Relaxed surfaces of Ba3Al12S20 (P21)

Miller indices refer to the conventional cell with roughly a = 18.5 Å, b = 5.9 Å, c = 14.8 Å, beta = 90.3°. A slab's termination, or an adsorbate's site, needn't be the most stable one. Unless it was free, the lattice is the bulk crystal's, which may come from another functional.

A (100) slab with N added as an adsorbate (24 Al, 6 Ba, 1 N and 40 S atoms, net moment 1 μB), relaxed in RPBE with the first 58 atoms held:
71
Lattice="6.1161 0 0 0 15.3636 0 0 0 33.3925" pbc="T T F"
S 2.895 7.808 6.83
S 2.999 15.318 6.838
Al 0.909 15.146 7.446
S 2.885 11.613 7.494
Ba 3.276 3.207 7.719
Al 0.88 7.685 7.656
S 5.983 13.314 7.804
S 0.135 1.876 7.904
S 0.154 5.522 7.931
S 5.957 9.543 8.112
Al 3.678 9.594 8.052
Al 3.752 13.532 8.273
Al 0.613 1.651 10.122
Al 0.634 5.321 10.128
S 2.868 1.605 10.324
S 3.102 9.355 10.294
S 2.893 5.351 10.356
Al 3.562 14.819 10.711
Al 3.563 7.324 11.142
S 5.924 15.078 11.123
S 5.916 7.219 11.249
S 6.068 3.489 11.274
Ba 0.136 10.751 11.576
Ba 2.863 3.336 13.012
S 2.895 14.702 13.012
S 3.09 11.069 13.226
Al 0.582 14.915 13.301
S 2.861 7.32 13.351
Al 0.52 7.151 13.462
S 6.019 12.916 14.052
S 0.034 5.152 14.33
S 5.972 9.126 14.284
Al 3.765 12.965 14.296
S 0.142 1.464 14.402
Al 3.697 9.229 14.395
Al 0.639 5.199 16.497
S 3.201 12.964 16.491
Al 0.707 1.463 16.596
S 2.914 5.302 16.609
S 3.093 9.276 16.562
S 2.961 1.512 16.84
Al 3.578 7.277 17.43
S 5.919 7.108 17.542
Al 3.64 14.877 17.592
S 0.032 3.359 17.667
Ba 5.921 11.092 17.881
S 5.953 15.09 17.881
Ba 3.195 3.677 19.316
S 2.858 7.209 19.643
S 3.01 10.939 19.618
Al 0.505 7.104 19.75
S 2.866 14.714 19.77
Al 0.504 14.973 20.181
S 5.951 9.077 20.536
S 0.043 5.073 20.598
S 5.926 12.823 20.568
Al 3.693 9.107 20.765
Al 3.671 12.777 20.77
S 3.745 1.473 22.16
Al 0.673 0.876 22.692
Al 0.665 4.917 22.838
S 2.939 4.965 22.822
N 2.53 0.621 23.027
S 3.237 8.969 22.973
S 3.191 12.632 22.977
Ba 0.183 11.313 23.214
Al 3.974 6.823 23.268
Al 3.891 14.793 23.348
S 0.035 2.876 23.559
S 6.001 6.699 24.062
S 5.912 14.589 24.175

A (100) slab with N added as an adsorbate (24 Al, 6 Ba, 1 N and 40 S atoms, net moment 1 μB), relaxed in RPBE with the first 58 atoms held:
71
Lattice="6.1161 0 0 0 15.3636 0 0 0 33.3925" pbc="T T F"
S 2.895 7.808 6.83
S 2.999 15.318 6.838
Al 0.909 15.146 7.446
S 2.885 11.613 7.494
Ba 3.276 3.207 7.719
Al 0.88 7.685 7.656
S 5.983 13.314 7.804
S 0.135 1.876 7.904
S 0.154 5.522 7.931
S 5.957 9.543 8.112
Al 3.678 9.594 8.052
Al 3.752 13.532 8.273
Al 0.613 1.651 10.122
Al 0.634 5.321 10.128
S 2.868 1.605 10.324
S 3.102 9.355 10.294
S 2.893 5.351 10.356
Al 3.562 14.819 10.711
Al 3.563 7.324 11.142
S 5.924 15.078 11.123
S 5.916 7.219 11.249
S 6.068 3.489 11.274
Ba 0.136 10.751 11.576
Ba 2.863 3.336 13.012
S 2.895 14.702 13.012
S 3.09 11.069 13.226
Al 0.582 14.915 13.301
S 2.861 7.32 13.351
Al 0.52 7.151 13.462
S 6.019 12.916 14.052
S 0.034 5.152 14.33
S 5.972 9.126 14.284
Al 3.765 12.965 14.296
S 0.142 1.464 14.402
Al 3.697 9.229 14.395
Al 0.639 5.199 16.497
S 3.201 12.964 16.491
Al 0.707 1.463 16.596
S 2.914 5.302 16.609
S 3.093 9.276 16.562
S 2.961 1.512 16.84
Al 3.578 7.277 17.43
S 5.919 7.108 17.542
Al 3.64 14.877 17.592
S 0.032 3.359 17.667
Ba 5.921 11.092 17.881
S 5.953 15.09 17.881
Ba 3.195 3.677 19.316
S 2.858 7.209 19.643
S 3.01 10.939 19.618
Al 0.505 7.104 19.75
S 2.866 14.714 19.77
Al 0.504 14.973 20.181
S 5.951 9.077 20.536
S 0.043 5.073 20.598
S 5.926 12.823 20.568
Al 3.693 9.107 20.765
Al 3.671 12.777 20.77
Al 0.709 0.7 22.591
N 0.145 2.433 22.595
Al 0.575 5.327 22.871
S 3.086 9.115 22.933
S 2.853 5.163 22.971
S 3.171 12.561 22.977
S 2.9 1.074 23.233
Ba 0.193 11.161 23.181
Al 3.866 7.038 23.341
Al 3.974 14.612 23.521
S 5.929 3.413 23.856
S 5.945 7.194 23.991
S 6.058 14.391 24.143

A (100) slab with N added as an adsorbate (24 Al, 6 Ba, 1 N and 40 S atoms, net moment 1 μB), relaxed in RPBE with the first 58 atoms held:
71
Lattice="6.1161 0 0 0 15.3636 0 0 0 33.3925" pbc="T T F"
S 2.895 7.808 6.83
S 2.999 15.318 6.838
Al 0.909 15.146 7.446
S 2.885 11.613 7.494
Ba 3.276 3.207 7.719
Al 0.88 7.685 7.656
S 5.983 13.314 7.804
S 0.135 1.876 7.904
S 0.154 5.522 7.931
S 5.957 9.543 8.112
Al 3.678 9.594 8.052
Al 3.752 13.532 8.273
Al 0.613 1.651 10.122
Al 0.634 5.321 10.128
S 2.868 1.605 10.324
S 3.102 9.355 10.294
S 2.893 5.351 10.356
Al 3.562 14.819 10.711
Al 3.563 7.324 11.142
S 5.924 15.078 11.123
S 5.916 7.219 11.249
S 6.068 3.489 11.274
Ba 0.136 10.751 11.576
Ba 2.863 3.336 13.012
S 2.895 14.702 13.012
S 3.09 11.069 13.226
Al 0.582 14.915 13.301
S 2.861 7.32 13.351
Al 0.52 7.151 13.462
S 6.019 12.916 14.052
S 0.034 5.152 14.33
S 5.972 9.126 14.284
Al 3.765 12.965 14.296
S 0.142 1.464 14.402
Al 3.697 9.229 14.395
Al 0.639 5.199 16.497
S 3.201 12.964 16.491
Al 0.707 1.463 16.596
S 2.914 5.302 16.609
S 3.093 9.276 16.562
S 2.961 1.512 16.84
Al 3.578 7.277 17.43
S 5.919 7.108 17.542
Al 3.64 14.877 17.592
S 0.032 3.359 17.667
Ba 5.921 11.092 17.881
S 5.953 15.09 17.881
Ba 3.195 3.677 19.316
S 2.858 7.209 19.643
S 3.01 10.939 19.618
Al 0.505 7.104 19.75
S 2.866 14.714 19.77
Al 0.504 14.973 20.181
S 5.951 9.077 20.536
S 0.043 5.073 20.598
S 5.926 12.823 20.568
Al 3.693 9.107 20.765
Al 3.671 12.777 20.77
Al 0.846 1.167 22.542
S 3.182 1.249 22.595
Al 0.666 4.936 22.843
S 2.946 4.957 22.8
S 3.224 8.952 22.97
S 3.096 12.469 22.963
Al 3.98 6.808 23.245
Ba 0.239 10.925 23.17
Al 2.744 14.663 23.413
S 6.052 2.951 23.537
N 0.891 14.94 23.677
S 6.017 6.77 24.024
S 5.773 14.001 24.274

A (100) slab with N added as an adsorbate (24 Al, 6 Ba, 1 N and 40 S atoms, net moment 1 μB), relaxed in RPBE with the first 58 atoms held:
71
Lattice="6.1161 0 0 0 15.3636 0 0 0 33.3925" pbc="T T F"
S 2.895 7.808 6.83
S 2.999 15.318 6.838
Al 0.909 15.146 7.446
S 2.885 11.613 7.494
Ba 3.276 3.207 7.719
Al 0.88 7.685 7.656
S 5.983 13.314 7.804
S 0.135 1.876 7.904
S 0.154 5.522 7.931
S 5.957 9.543 8.112
Al 3.678 9.594 8.052
Al 3.752 13.532 8.273
Al 0.613 1.651 10.122
Al 0.634 5.321 10.128
S 2.868 1.605 10.324
S 3.102 9.355 10.294
S 2.893 5.351 10.356
Al 3.562 14.819 10.711
Al 3.563 7.324 11.142
S 5.924 15.078 11.123
S 5.916 7.219 11.249
S 6.068 3.489 11.274
Ba 0.136 10.751 11.576
Ba 2.863 3.336 13.012
S 2.895 14.702 13.012
S 3.09 11.069 13.226
Al 0.582 14.915 13.301
S 2.861 7.32 13.351
Al 0.52 7.151 13.462
S 6.019 12.916 14.052
S 0.034 5.152 14.33
S 5.972 9.126 14.284
Al 3.765 12.965 14.296
S 0.142 1.464 14.402
Al 3.697 9.229 14.395
Al 0.639 5.199 16.497
S 3.201 12.964 16.491
Al 0.707 1.463 16.596
S 2.914 5.302 16.609
S 3.093 9.276 16.562
S 2.961 1.512 16.84
Al 3.578 7.277 17.43
S 5.919 7.108 17.542
Al 3.64 14.877 17.592
S 0.032 3.359 17.667
Ba 5.921 11.092 17.881
S 5.953 15.09 17.881
Ba 3.195 3.677 19.316
S 2.858 7.209 19.643
S 3.01 10.939 19.618
Al 0.505 7.104 19.75
S 2.866 14.714 19.77
Al 0.504 14.973 20.181
S 5.951 9.077 20.536
S 0.043 5.073 20.598
S 5.926 12.823 20.568
Al 3.693 9.107 20.765
Al 3.671 12.777 20.77
Al 0.87 0.994 22.592
S 2.998 4.856 22.713
Al 0.723 4.871 22.815
S 2.973 12.346 22.878
S 3.269 8.841 22.971
S 3.14 0.955 23.12
Al 4.052 6.71 23.185
S 6.092 2.856 23.429
Ba 6.015 11.192 23.365
Al 3.71 14.316 23.688
S 6.046 6.616 24.069
N 5.344 13.731 24.331
S 0.595 14.658 24.303

A (100) slab with N added as an adsorbate (24 Al, 6 Ba, 1 N and 40 S atoms, net moment 0.8 μB), relaxed in RPBE with the first 58 atoms held:
71
Lattice="6.1161 0 0 0 15.3636 0 0 0 33.3925" pbc="T T F"
S 2.895 7.808 6.83
S 2.999 15.318 6.838
Al 0.909 15.146 7.446
S 2.885 11.613 7.494
Ba 3.276 3.207 7.719
Al 0.88 7.685 7.656
S 5.983 13.314 7.804
S 0.135 1.876 7.904
S 0.154 5.522 7.931
S 5.957 9.543 8.112
Al 3.678 9.594 8.052
Al 3.752 13.532 8.273
Al 0.613 1.651 10.122
Al 0.634 5.321 10.128
S 2.868 1.605 10.324
S 3.102 9.355 10.294
S 2.893 5.351 10.356
Al 3.562 14.819 10.711
Al 3.563 7.324 11.142
S 5.924 15.078 11.123
S 5.916 7.219 11.249
S 6.068 3.489 11.274
Ba 0.136 10.751 11.576
Ba 2.863 3.336 13.012
S 2.895 14.702 13.012
S 3.09 11.069 13.226
Al 0.582 14.915 13.301
S 2.861 7.32 13.351
Al 0.52 7.151 13.462
S 6.019 12.916 14.052
S 0.034 5.152 14.33
S 5.972 9.126 14.284
Al 3.765 12.965 14.296
S 0.142 1.464 14.402
Al 3.697 9.229 14.395
Al 0.639 5.199 16.497
S 3.201 12.964 16.491
Al 0.707 1.463 16.596
S 2.914 5.302 16.609
S 3.093 9.276 16.562
S 2.961 1.512 16.84
Al 3.578 7.277 17.43
S 5.919 7.108 17.542
Al 3.64 14.877 17.592
S 0.032 3.359 17.667
Ba 5.921 11.092 17.881
S 5.953 15.09 17.881
Ba 3.195 3.677 19.316
S 2.858 7.209 19.643
S 3.01 10.939 19.618
Al 0.505 7.104 19.75
S 2.866 14.714 19.77
Al 0.504 14.973 20.181
S 5.951 9.077 20.536
S 0.043 5.073 20.598
S 5.926 12.823 20.568
Al 3.693 9.107 20.765
Al 3.671 12.777 20.77
N 6.016 0.55 21.584
S 3.092 1.667 22.593
Al 4.612 0.012 22.747
Al 0.643 5.198 22.858
S 2.917 5.191 22.88
S 3.114 9.136 22.939
Al 0.917 1.261 22.994
S 3.456 13.223 22.961
Al 3.917 7.077 23.327
Ba 0.434 12.229 23.549
S 0.032 3.22 23.846
S 5.972 6.96 24.055
S 6.078 15.118 24.52

A (100) slab (24 Al, 6 Ba and 40 S atoms), relaxed in RPBE with the first 58 atoms held:
70
Lattice="6.1161 0 0 0 15.3636 0 0 0 33.3925" pbc="T T F"
S 2.895 7.808 6.83
S 2.999 15.318 6.838
Al 0.909 15.146 7.446
S 2.885 11.613 7.494
Ba 3.276 3.207 7.719
Al 0.88 7.685 7.656
S 5.983 13.314 7.804
S 0.135 1.876 7.904
S 0.154 5.522 7.931
S 5.957 9.543 8.112
Al 3.678 9.594 8.052
Al 3.752 13.532 8.273
Al 0.613 1.651 10.122
Al 0.634 5.321 10.128
S 2.868 1.605 10.324
S 3.102 9.355 10.294
S 2.893 5.351 10.356
Al 3.562 14.819 10.711
Al 3.563 7.324 11.142
S 5.924 15.078 11.123
S 5.916 7.219 11.249
S 6.068 3.489 11.274
Ba 0.136 10.751 11.576
Ba 2.863 3.336 13.012
S 2.895 14.702 13.012
S 3.09 11.069 13.226
Al 0.582 14.915 13.301
S 2.861 7.32 13.351
Al 0.52 7.151 13.462
S 6.019 12.916 14.052
S 0.034 5.152 14.33
S 5.972 9.126 14.284
Al 3.765 12.965 14.296
S 0.142 1.464 14.402
Al 3.697 9.229 14.395
Al 0.639 5.199 16.497
S 3.201 12.964 16.491
Al 0.707 1.463 16.596
S 2.914 5.302 16.609
S 3.093 9.276 16.562
S 2.961 1.512 16.84
Al 3.578 7.277 17.43
S 5.919 7.108 17.542
Al 3.64 14.877 17.592
S 0.032 3.359 17.667
Ba 5.921 11.092 17.881
S 5.953 15.09 17.881
Ba 3.195 3.677 19.316
S 2.858 7.209 19.643
S 3.01 10.939 19.618
Al 0.505 7.104 19.75
S 2.866 14.714 19.77
Al 0.504 14.973 20.181
S 5.951 9.077 20.536
S 0.043 5.073 20.598
S 5.926 12.823 20.568
Al 3.693 9.107 20.765
Al 3.671 12.777 20.77
Al 0.688 0.892 22.621
Al 0.619 4.831 22.84
S 2.899 4.884 22.782
S 3.214 8.906 22.962
S 3.189 12.547 22.986
S 2.915 1.111 23.109
Al 3.939 6.741 23.235
Ba 0.212 11.213 23.171
S 5.933 2.814 23.387
Al 3.958 14.642 23.455
S 5.954 6.618 24.062
S 6.051 14.469 24.053

A (100) slab (24 Al, 6 Ba and 40 S atoms), relaxed in r2SCAN with the first 30 atoms held:
70
Lattice="5.9447 0 0 0 14.8076 0 0 0 32.4023" pbc="T T F"
S 5.777 7.242 12.069
S 5.863 3.561 12.24
Ba 0.083 10.78 12.185
S 2.942 11.023 13.926
S 2.817 14.575 13.898
Ba 2.987 3.417 14.043
S 2.807 7.273 14.17
Al 0.528 14.65 14.195
Al 0.499 7.196 14.268
S 5.816 9.182 15.01
S 5.846 12.704 15.033
Al 3.573 9.229 15.111
Al 3.609 12.8 15.109
S 5.938 1.766 15.158
S 5.912 5.249 15.163
S 2.94 9.333 17.24
S 2.966 12.816 17.244
Al 0.636 1.782 17.294
Al 0.601 5.353 17.291
S 2.874 1.878 17.369
S 2.844 5.4 17.392
Al 3.471 7.386 18.134
S 5.779 7.309 18.232
Al 3.5 14.739 18.207
Ba 0.015 11.165 18.359
S 5.789 0.007 18.504
S 5.914 3.559 18.476
Ba 3.055 3.802 20.217
S 2.891 11.021 20.162
S 2.805 7.34 20.333
S 2.929 0.097 7.808
S 2.854 7.502 7.786
S 2.806 11.293 8.171
Al 0.883 14.721 8.479
Al 0.841 7.494 8.56
Ba 3.164 3.459 8.683
S 0.081 1.949 8.902
S 0.091 5.402 8.882
Al 3.564 9.362 8.894
S 5.808 9.355 8.991
S 5.867 12.88 8.958
Al 3.625 13.111 9.132
Al 0.589 1.786 11.102
Al 0.587 5.325 11.071
S 2.917 9.264 11.103
S 2.824 1.785 11.263
S 2.828 5.325 11.279
Al 3.421 14.379 11.556
Al 3.465 7.343 11.978
S 5.775 14.657 12.022
Al 0.492 7.239 20.424
S 2.803 14.732 20.38
Al 0.449 0.203 20.847
S 5.801 9.257 21.124
S 5.796 12.797 21.139
S 5.89 5.318 21.299
Al 3.559 9.257 21.331
Al 3.561 12.796 21.3
Al 0.653 1.471 23.27
S 2.895 1.702 23.444
S 2.836 5.227 23.411
Al 0.591 5.22 23.508
S 3.064 9.18 23.52
S 3.054 12.633 23.501
Ba 0.192 11.123 23.72
Al 3.813 7.088 23.842
Al 3.855 14.669 23.923
S 5.779 3.289 24.231
S 5.826 7.08 24.616
S 5.901 14.485 24.595

A (001) slab (24 Al, 6 Ba and 40 S atoms), relaxed in r2SCAN with the first 32 atoms held:
70
Lattice="5.9447 0 0 0 18.4804 0 0 0 29.1272" pbc="T T F"
S 5.938 1.145 11.777
S 2.818 5.141 11.789
Al 0.583 5.237 11.775
S 2.811 11.356 11.788
Al 0.636 17.49 11.806
S 5.856 7.356 11.91
S 2.874 17.415 11.903
Ba 2.987 2.27 13.422
Ba 2.963 8.413 13.438
S 5.772 10.532 13.39
S 5.863 4.073 13.555
S 5.914 16.318 13.59
Ba 3.055 14.579 13.844
S 5.912 1.162 15.26
S 2.834 5.131 15.315
Al 0.596 5.279 15.299
S 5.911 7.42 15.296
S 2.797 11.24 15.341
Al 0.561 11.401 15.288
S 5.935 13.559 15.343
S 2.844 17.413 15.425
Al 0.601 17.514 15.377
Al 0.499 2.068 17.202
S 5.777 4.267 17.235
S 5.742 10.436 17.231
S 2.807 2.166 17.278
Al 3.466 4.357 17.278
Al 0.466 8.25 17.286
Al 3.439 10.502 17.331
Al 0.493 14.395 17.339
S 5.779 16.585 17.339
S 2.805 14.485 17.383
S 5.854 1.301 7.826
S 5.688 7.437 7.945
S 2.727 11.397 7.915
S 5.798 13.707 7.942
S 2.829 17.428 8.073
Al 3.872 0.771 8.413
Al 3.797 13.176 8.429
Al 3.759 6.746 8.658
S 2.807 2.315 9.659
Al 0.509 2.061 9.813
Al 3.521 4.498 9.774
S 5.701 10.429 9.843
Al 3.415 10.507 9.815
S 5.832 4.244 9.85
Al 0.377 8.266 9.907
S 2.687 8.339 9.901
Al 3.531 16.521 9.971
Al 0.446 14.017 10.106
S 2.809 14.375 10.066
S 5.805 16.301 10.063
Al 0.554 11.735 11.591
S 2.766 8.341 17.387
Al 3.44 16.693 17.426
S 5.793 1.263 19.164
S 2.966 5.275 19.245
S 5.762 7.419 19.23
S 2.984 11.43 19.306
S 5.802 13.557 19.277
Al 3.507 1.35 19.385
Al 3.473 7.464 19.44
S 2.969 17.634 19.366
Al 3.511 13.615 19.46
Ba 0.251 4.042 20.513
Ba 0.29 10.176 20.563
Ba 0.232 16.361 20.602
S 3.017 2.436 21.18
S 2.955 8.518 21.247
S 3.006 14.733 21.232
